Relaxed structures from a DFT study of the aqueous equilibrium [Ce(HO2)2(H2O)5]⁺ ⇌ [Ce(HO2)2(OH)(H2O)3] + H2O + H⁺; ligand, in any protonation state: peroxide

They can include metastable forms and fragments. Learned potentials proposed many of the starting structures.

A dissolved species (1 Ce, 14 H and 10 O atoms, charge +1, doublet), relaxed in B3LYP-D4 in a continuum of water:
25
pbc="F F F"
Ce 0.138 0.308 -0.043
O 0.023 -2.264 -2.146
O -0.624 -0.969 -1.934
O 1.988 1.101 -1.665
O 2.241 1.343 -0.237
O -1.087 1.755 -1.896
O 1.771 -1.767 -0.166
O -0.863 -1.841 1.195
O -2.394 0.695 0.7
O -0.227 2.724 1
O 1.068 0.16 2.433
H -0.653 -2.899 -1.854
H 2.573 0.352 -1.879
H -1.243 1.104 -2.602
H -1.969 2.063 -1.639
H 1.328 -2.18 -0.947
H 2.671 -1.55 -0.454
H -0.27 -2.604 1.111
H -1.702 -2.134 0.806
H -3.014 0.124 0.219
H -2.554 0.498 1.636
H 0.548 3.139 1.409
H -0.942 2.826 1.648
H 1.368 -0.726 2.691
H 1.823 0.742 2.613

A dissolved species with 12 outer waters (1 Ce, 34 H and 20 O atoms, charge +1, doublet), relaxed in B3LYP-D4 in a continuum of water:
55
pbc="F F F"
Ce 0.36 0.964 0.008
O 0.18 3.277 -1.052
O 0.794 3.227 0.283
O 2.407 0.602 1.167
O 2.851 0.369 -0.206
O 0.126 -0.114 -2.391
O -2.238 0.818 -0.341
O 0.05 -1.592 0.511
O -0.309 1.155 2.473
H -0.718 3.67 -0.864
H 2.87 -0.628 -0.272
H 0.919 -0.651 -2.671
H -0.605 -0.75 -2.334
H -2.584 1.341 -1.108
H -2.791 0.004 -0.3
H -0.625 -2.114 0.004
H -0.109 -1.728 1.474
H -0.36 0.26 2.879
H -1.205 1.556 2.501
O -2.272 4.245 -0.461
H -2.71 3.694 -1.147
H -2.466 3.784 0.382
O 3.861 2.664 2.069
H 3.331 1.89 1.731
H 4.627 2.266 2.508
O 2.538 -2.285 -0.367
H 1.629 -2.171 0.007
H 3.045 -2.804 0.296
O 2.303 -1.569 -3
H 2.477 -1.98 -2.121
H 2.139 -2.308 -3.604
O -3.893 -1.4 -0.264
H -4.259 -1.62 0.607
H -4.663 -1.318 -0.85
O -3.035 2.407 -2.401
H -3.864 2.24 -2.873
H -2.303 2.268 -3.059
O 2.709 -1.334 3.022
H 3.114 -2.13 2.621
H 2.666 -0.667 2.285
O -2.658 2.48 1.778
H -2.652 1.816 1.043
H -3.535 2.418 2.183
O -1.743 -2.981 -0.956
H -1.563 -2.897 -1.905
H -2.574 -2.475 -0.803
O -0.86 1.953 -3.947
H -0.452 1.192 -3.471
H -1.016 1.636 -4.849
O 3.873 -3.573 1.702
H 4.843 -3.608 1.678
H 3.595 -4.474 1.934
O 0.031 -1.475 3.238
H -0.3 -2.037 3.954
H 1.027 -1.512 3.279

A dissolved species with 12 outer waters (1 Ce, 34 H and 20 O atoms, charge +1, doublet), relaxed in B3LYP-D4 in a continuum of water:
55
pbc="F F F"
Ce 0.915 0.158 -0.159
O 1.932 2.256 -1.283
O 0.72 2.512 -0.504
O 2.879 0.025 1.143
O 3.251 -0.976 0.142
O 1.097 -0.681 -2.609
O -1.616 0.369 -0.78
O 0.09 -2.311 0.13
O -0.012 0.287 2.226
H 1.598 2.216 -2.223
H 3.052 -1.854 0.574
H 2.053 -0.893 -2.753
H 0.583 -1.515 -2.716
H -1.752 1.163 -1.347
H -2.097 -0.386 -1.192
H -0.052 -2.662 -0.781
H -0.783 -2.41 0.581
H 0.479 -0.365 2.78
H -0.978 0.078 2.234
O -2.693 0.182 1.77
H -2.427 0.406 0.848
H -2.901 1.042 2.212
O -0.261 2.88 3.258
H 0.187 3.475 2.61
H -0.069 1.973 2.932
O 1.955 -1.225 3.359
H 1.96 -2.158 3.087
H 2.402 -0.774 2.591
O 2.369 -3.265 1.27
H 1.481 -3.086 0.874
H 2.657 -4.114 0.904
O -2.876 -1.965 -1.528
H -3.787 -2.012 -1.855
H -2.901 -2.269 -0.59
O 3.806 -0.891 -2.602
H 3.786 -0.892 -1.622
H 4.272 -1.705 -2.847
O -2.455 -2.47 1.147
H -2.786 -3.17 1.729
H -2.669 -1.615 1.584
O -2.97 2.61 3.022
H -3.333 3.299 2.446
H -2.001 2.815 3.096
O 0.803 1.848 -3.721
H 0.787 0.892 -3.491
H -0.074 2.182 -3.442
O 1.089 4.372 1.35
H 0.989 3.713 0.605
H 0.65 5.178 1.039
O -0.517 -2.893 -2.497
H -1.462 -2.664 -2.32
H -0.514 -3.751 -2.945
O -1.367 2.716 -2.15
H -1.889 3.527 -2.068
H -0.599 2.803 -1.516

A dissolved species with 12 outer waters (1 Ce, 36 H and 21 O atoms, charge +1, doublet), relaxed in B3LYP-D4 in a continuum of water:
58
pbc="F F F"
Ce -1.597 0.334 -0.142
O -2.771 2.271 -1.384
O -3.504 1 -1.326
O -1.381 -2.171 0.317
O -2.538 -1.759 -0.493
O -0.659 -0.014 -2.573
O 0.478 2.012 -0.575
O -2.366 1.953 1.734
O 0.085 -0.013 1.9
O 1.908 -0.271 -1.395
H 2.137 -0.632 -0.494
H 0.917 -0.488 1.632
H -2.753 1.526 2.545
H 1.172 1.348 -0.785
H 0.305 -0.036 -2.405
H -0.717 -2.488 -0.354
H 0.353 0.893 2.157
H 0.653 2.352 0.329
H -2.421 2.323 -2.312
H -3.014 2.631 1.424
H 2.745 -0.221 -1.88
H -0.85 0.799 -3.099
O -3.327 0.644 3.893
H -2.646 -0.074 3.959
H -3.248 1.148 4.717
O -1.146 -2.484 -3.7
H -0.743 -2.538 -4.58
H -1.048 -1.54 -3.428
O -1.425 2.337 -3.718
H -1.713 2.545 -4.619
H -0.723 2.996 -3.471
O 1.764 -3.938 0.738
H 2.588 -4.431 0.52
H 1.308 -3.796 -0.117
O 4.166 -5.259 0.239
H 4.081 -6.222 0.164
H 4.57 -4.985 -0.6
O -1.406 -1.283 3.796
H -0.8 -0.851 3.142
H -0.878 -1.392 4.601
O 4.637 -0.806 2.424
H 4.564 -0.047 3.024
H 5.377 -0.581 1.837
O 0.5 -2.893 -1.531
H -0.039 -2.923 -2.357
H 1.017 -2.067 -1.607
O 0.44 3.9 -2.569
H 0.529 3.262 -1.819
H 1.319 3.94 -2.976
O 0.239 2.745 2.083
H -0.745 2.658 2.067
H 0.451 3.447 2.715
O 2.292 -1.29 1.055
H 2.167 -2.274 1.01
H 3.135 -1.125 1.54
O -4.043 3.751 0.507
H -3.641 3.402 -0.323
H -3.755 4.674 0.563

A dissolved species with 12 outer waters (1 Ce, 36 H and 21 O atoms, charge +1, doublet), relaxed in B3LYP-D4 in a continuum of water:
58
pbc="F F F"
Ce 0.54 -0.021 0.096
O 0.304 1.485 -2.072
O -0.877 1.352 -1.222
O 0.555 -2.819 0.772
O -0.615 -1.961 0.886
O 0.745 -1.597 -2.052
O 1.374 2.377 0.856
O -1.441 0.767 1.629
O 1.537 -0.177 2.456
O 3.057 0.13 -0.494
H 3.647 0.056 0.272
H 1.683 -1.08 2.824
H -1.703 0.056 2.259
H 1.246 3.141 0.24
H 0.384 -2.508 -1.956
H 0.317 -3.431 0.033
H 2.372 0.331 2.557
H 0.84 2.619 1.653
H 0.056 0.962 -2.874
H -2.273 1.137 1.235
H 3.354 -0.554 -1.145
H 0.298 -1.215 -2.842
O -0.302 2.855 2.965
H 0.061 2.552 3.811
H -0.797 2.078 2.604
O -0.638 -0.252 -3.976
H -0.706 -0.29 -4.941
H -1.552 -0.338 -3.603
O 3.567 1.718 2.39
H 4.393 1.561 1.907
H 2.941 2.086 1.724
O -2.552 -2.609 -0.833
H -3.33 -2.931 -0.355
H -1.878 -2.371 -0.131
O -0.342 -4.06 -1.492
H -1.293 -3.816 -1.417
H -0.294 -4.934 -1.907
O -3.614 1.998 0.545
H -3.993 1.453 -0.162
H -3.123 2.709 0.073
O 0.768 4.602 -0.627
H -0.193 4.405 -0.735
H 1.119 4.63 -1.53
O -1.756 -1.492 3.217
H -1.246 -1.822 2.424
H -1.098 -1.406 3.923
O -2.791 -0.245 -2.33
H -2.765 -1.08 -1.81
H -2.145 0.352 -1.873
O -1.861 3.715 -0.827
H -1.472 2.808 -1.05
H -2.275 4.032 -1.645
O 1.721 -2.81 3.23
H 1.099 -3.046 3.935
H 1.253 -3.024 2.39
O 3.446 -1.712 -2.446
H 2.461 -1.791 -2.395
H 3.785 -2.575 -2.163

A dissolved species (1 Ce, 9 H and 8 O atoms, doublet), relaxed in B3LYP-D4 in a continuum of water:
18
pbc="F F F"
Ce 0.334 -0.922 -0.054
O 0.778 -1.788 2.105
O 2.129 -1.305 1.773
O 1.798 0.84 -0.809
O 1.061 2.096 -0.992
O 0.827 -2.68 -1.39
O -1.042 0.487 -1.845
O -2.162 -1.294 0.648
O -0.258 1.378 1.307
H -1.943 0.741 -1.592
H 1.22 -2.747 -2.271
H 1.754 2.725 -1.252
H -2.327 -1.282 1.605
H 2.224 -0.501 2.314
H -1.199 1.603 1.364
H -2.786 -0.649 0.278
H -0.52 1.316 -1.815
H 0.112 1.98 0.626

A dissolved species (1 Ce, 7 H and 7 O atoms, doublet), relaxed in B3LYP-D4 in a continuum of water:
15
pbc="F F F"
Ce -0.038 0.712 -0.228
O 1.826 0.915 -1.656
O 1.427 -0.445 -2.058
O 0.022 2.739 0.981
O -0.664 1.918 1.994
O 1.598 -0.72 1.312
O -1.753 1.152 -1.629
O -1.319 -1.529 0.302
H 1.204 -1.185 2.067
H -2.209 0.73 -2.369
H -0.768 -2.311 0.468
H -1.583 2.24 1.963
H -1.971 -1.815 -0.358
H 2.1 -1.012 -1.642
H 2.129 -1.39 0.854

A dissolved species (1 Ce, 5 H and 6 O atoms, doublet), relaxed in B3LYP-D4 in a continuum of water:
12
pbc="F F F"
Ce -0.327 0.545 0.012
O 1.326 2.117 -0.51
O 2.251 1.021 -0.18
O -1.713 0.316 -1.856
O -1.282 -1.089 -1.806
O 0.199 -1.692 1.243
O -1.604 1.44 1.586
H 0.658 -2.367 0.718
H -2.124 1.772 2.326
H -0.67 -1.166 -2.56
H 0.698 -1.637 2.074
H 2.589 0.739 -1.048

A dissolved species (1 Ce, 3 H and 5 O atoms, doublet), relaxed in B3LYP-D4 in a continuum of water:
9
pbc="F F F"
Ce -0.746 -0.625 0.037
O -0.884 1.44 1.093
O -1.169 0.601 2.268
O -0.407 0.767 -1.79
O -0.442 -0.509 -2.522
O 1.381 -1.138 0.492
H -0.346 0.646 2.788
H 0.489 -0.658 -2.769
H 2.123 -0.524 0.401

A dissolved species (1 Ce, 11 H and 9 O atoms, doublet), relaxed in B3LYP-D4 in a continuum of water:
21
pbc="F F F"
Ce -0.284 0.717 -0.061
O -1.673 1.137 -1.918
O -2.704 1.378 -0.897
O 2.078 1.329 -0.029
O 2.944 0.186 -0.353
O -0.401 2.858 0.753
O -1.566 -1.65 -0.429
O 1.168 -1.195 1.186
O 0.998 -0.39 -2.155
O -1.589 0.124 2.162
H -3.248 0.571 -0.932
H 3.838 0.564 -0.326
H 0.318 3.249 1.27
H -1.211 -2.425 0.032
H -1.584 -1.905 -1.365
H 2.032 -0.979 0.775
H 0.975 -2.105 0.914
H 0.786 -1.324 -2.297
H 1.9 -0.379 -1.766
H -1.199 -0.622 2.646
H -1.577 0.863 2.79

A dissolved species (1 Ce, 3 H and 5 O atoms, doublet), relaxed in B3LYP-D4 in a continuum of water:
9
pbc="F F F"
Ce 0.124 0.546 -0.924
O 1.814 -0.82 0.471
O 2.309 -0.292 -0.81
O 0.161 2.767 -0.652
O 0.261 2.094 0.682
O -1.771 -0.705 0.391
H 1.727 -1.776 0.307
H -2.011 -1.586 0.061
H -2.613 -0.228 0.474

A dissolved species (1 Ce, 9 H and 8 O atoms, doublet), relaxed in B3LYP-D4 in a continuum of water:
18
pbc="F F F"
Ce 0.528 -0.4 1.206
O -0.9 0.595 -1.747
O 0.282 1.201 -1.139
O 0.653 -1.63 3.083
O 2.031 -1.288 2.613
O 0.271 2.217 1.247
O -2.086 0.137 0.716
O -0.137 -1.893 -0.84
O 2.462 -0.12 -0.617
H -0.51 -1.199 -1.429
H -2.675 -0.633 0.732
H 0.1 2.111 0.264
H 2.673 -0.926 -1.112
H -0.557 2.544 1.631
H -1.024 1.097 -2.569
H -0.868 -2.508 -0.675
H -1.977 0.357 -0.235
H 1.734 0.339 -1.129

A dissolved species (1 Ce, 5 H and 6 O atoms, doublet), relaxed in B3LYP-D4 in a continuum of water:
12
pbc="F F F"
Ce -0.916 0.124 -0.397
O -3.131 -0.089 -0.004
O -2.455 0.474 1.207
O -0.364 2.006 -1.686
O 1.016 1.496 -1.661
O 0.247 -2.184 -0.808
O 0.711 0.584 1.589
H 0.488 0.214 2.458
H 1.207 -2.182 -0.951
H 1.464 2.088 -1.031
H 0.088 -2.892 -0.163
H 1.644 0.359 1.448

A dissolved species (1 Ce, 11 H and 9 O atoms, doublet), relaxed in B3LYP-D4 in a continuum of water:
21
pbc="F F F"
Ce 0.378 -0.549 -0.381
O -1.454 -0.914 1.312
O -2.17 0.342 1.551
O 2.628 0.139 -0.392
O 2.124 1.204 -1.274
O 0.154 -0.865 -2.968
O 0.613 -2.805 -0.487
O 0.218 1.643 1.237
O -1.825 0.776 -1.154
O 0.993 -1.185 2.274
H -1.687 1.69 -1.446
H 1.335 -0.388 2.708
H 0.145 2.469 0.735
H 0.246 -0.054 -3.493
H 1.192 -3.341 0.073
H -2.869 0.089 2.177
H 2.112 1.986 -0.695
H 0.004 -1.071 2.265
H -0.686 1.47 1.576
H 0.8 -1.484 -3.343
H -2.25 0.846 -0.273

A dissolved species (1 Ce, 9 H and 8 O atoms, doublet), relaxed in B3LYP-D4 in a continuum of water:
18
pbc="F F F"
Ce -0.212 0.396 0.675
O -2.264 1.647 -0.374
O -1.123 2.493 0.02
O -1.008 0.038 2.775
O 0.286 0.788 2.865
O -1.86 -1.628 0.118
O 0.305 -0.08 -1.973
O 2.086 1.697 0.35
O 1.507 -1.649 0.681
H -2.194 1.608 -1.344
H -1.64 -2.463 0.56
H -1.94 -1.858 -0.821
H -0.424 -0.493 -2.462
H 0.531 0.71 -2.489
H 2.869 1.134 0.454
H 2.203 2.127 -0.512
H 1.361 -2.3 -0.024
H 1.515 -2.168 1.501

A dissolved species (1 Ce, 7 H and 7 O atoms, doublet), relaxed in B3LYP-D4 in a continuum of water:
15
pbc="F F F"
Ce -0.67 0.22 -0.647
O 0.111 1.869 -2.146
O 0.437 2.571 -0.893
O -2.876 0.111 -1.179
O -2.69 0.972 0.033
O 1.913 -0.599 -0.261
O -0.092 0.589 1.897
O -0.713 -2.404 -0.214
H 1.405 2.491 -0.832
H 2.476 0.111 0.086
H 2.355 -0.881 -1.078
H -0.791 0.346 2.523
H 0.703 0.132 2.215
H -1.545 -2.769 0.126
H -0.023 -2.758 0.37

A dissolved species (1 Ce, 9 H and 8 O atoms, doublet), relaxed in B3LYP-D4 in a continuum of water:
18
pbc="F F F"
Ce -0.255 0.411 0.584
O -2.097 1.861 -0.645
O -1.573 2.389 0.628
O -0.693 -0.34 2.685
O 0.455 0.62 2.741
O -2.13 -1.404 0.121
O 0.364 -0.072 -2.009
O 2.009 1.762 0.23
O 1.491 -1.643 0.462
H -1.68 2.43 -1.315
H -1.969 -2.277 0.513
H -2.311 -1.581 -0.816
H -0.344 0.055 -2.661
H 0.741 -0.942 -2.216
H 2.561 1.781 1.028
H 2.584 1.393 -0.46
H 1.25 -2.334 -0.175
H 1.597 -2.109 1.306

A dissolved species (1 Ce, 11 H and 9 O atoms, doublet), relaxed in B3LYP-D4 in a continuum of water:
21
pbc="F F F"
Ce -0.313 0.322 0.052
O -0.56 -1.042 1.988
O 0.418 -0.852 3.061
O -2.053 1.679 -1.308
O -1.918 2.034 0.114
O 2.101 -1.05 -0.51
O -0.209 -1.302 -1.737
O 1.191 1.941 -1.381
O 1.364 1.316 1.798
O -2.456 -1.407 -0.345
H -0.14 -0.652 3.831
H -2.896 1.193 -1.343
H 1.398 -1.375 -1.139
H 2.238 -1.774 0.12
H -0.279 -0.992 -2.652
H 2.011 1.532 -1.699
H 0.76 2.292 -2.176
H 1.248 0.603 2.473
H 2.303 1.31 1.56
H -1.773 -1.658 -1.023
H -2.436 -2.116 0.315
